Relaxed structures: Al0.75Ga0.25As0.6875P0.3125/Al0.1875Ga0.8125As0.1875P0.8125 on GaAs(001)

Each layer is strained to the substrate's lattice, and an alloy is one quasirandom cell.

A superlattice of the two layers (Al24As22Ga24P26), relaxed in r2SCAN:
96
Lattice="7.9917 0 0 0 7.9917 0 0 0 32.5968" pbc="T T T"
Ga 3.987 -0.001 0.645
Al 0.044 4.039 0.703
Al 3.951 3.996 0.677
Al 0.011 7.945 0.668
As 5.987 4.004 2.05
P 2.004 4.003 2.06
As 2.003 7.984 2.086
As 5.991 7.982 2.057
Al 5.999 2.001 3.449
Al 1.993 2.051 3.434
Al 2.008 5.939 3.451
Al 5.986 5.989 3.469
As 3.998 2.013 4.842
As 7.99 2.013 4.864
As 0.001 5.976 4.865
As 3.997 5.975 4.877
Ga 3.993 0.01 6.25
Ga 4.042 3.982 6.298
Al 7.946 3.995 6.306
Al 0.004 7.989 6.255
As 2.001 0.01 7.665
As 5.989 0.009 7.666
As 2.004 3.985 7.665
P 5.986 3.983 7.669
Ga 5.945 5.944 9.021
Al 2.044 5.992 9.045
Al 2.003 2 9.084
Al 5.985 2.044 9.06
P 3.996 2.013 10.392
P 7.989 2.015 10.386
P 3.996 5.978 10.396
As 7.99 5.979 10.393
Ga 4.003 0.002 11.695
Al 7.982 0.047 11.72
Al 3.956 3.992 11.739
Al 0.039 3.952 11.772
As 2 0.007 13.114
As 5.99 0.01 13.132
P 2.006 3.986 13.12
As 5.985 3.986 13.123
Al 2.007 2.041 14.499
Al 5.986 2.005 14.545
Al 1.994 5.949 14.477
Al 5.998 5.987 14.519
As 0.012 2.001 15.921
As 3.985 2.007 15.936
As 0.011 5.991 15.919
As 3.986 5.985 15.898
Al 0.005 0.002 17.333
Ga 0.001 3.995 17.346
Ga 3.994 4.009 17.34
Ga 3.988 7.979 17.32
P 2.004 7.985 18.636
P 5.986 7.984 18.641
P 2.004 4.004 18.657
P 5.987 4.004 18.659
Ga 2.043 1.991 19.941
Ga 5.948 1.999 19.95
Ga 1.999 6.004 19.971
Al 5.993 5.996 19.981
As 0.007 1.989 21.305
P 3.988 1.992 21.301
P 0.008 6.006 21.299
P 3.988 6.002 21.28
Ga 0.049 4.042 22.636
Ga 3.95 4.01 22.59
Ga 3.991 7.979 22.624
Al 0.006 7.948 22.676
P 2.015 4.012 23.969
As 5.98 4.01 23.964
P 2.014 7.98 23.966
P 5.978 7.978 23.96
Ga 2.045 1.997 25.265
Ga 5.949 1.954 25.296
Ga 2.01 5.999 25.309
Ga 5.983 6.039 25.337
As 0.009 1.989 26.64
P 3.99 1.989 26.637
P 0.006 6.006 26.639
P 3.991 6.003 26.636
Ga 3.997 4.005 27.936
Ga 7.989 4.04 27.982
Al 0.003 7.951 28.007
Ga 3.989 7.983 27.959
P 2.014 4.01 29.269
P 5.975 4.01 29.279
P 2.014 7.977 29.287
P 5.976 7.978 29.295
Ga 2.044 2.001 30.561
Ga 5.947 2.007 30.577
Ga 2.013 5.99 30.613
Al 5.98 5.986 30.627
As 0.01 2.007 31.933
P 3.986 2.006 31.934
P 0.009 5.982 31.924
P 3.987 5.983 31.948
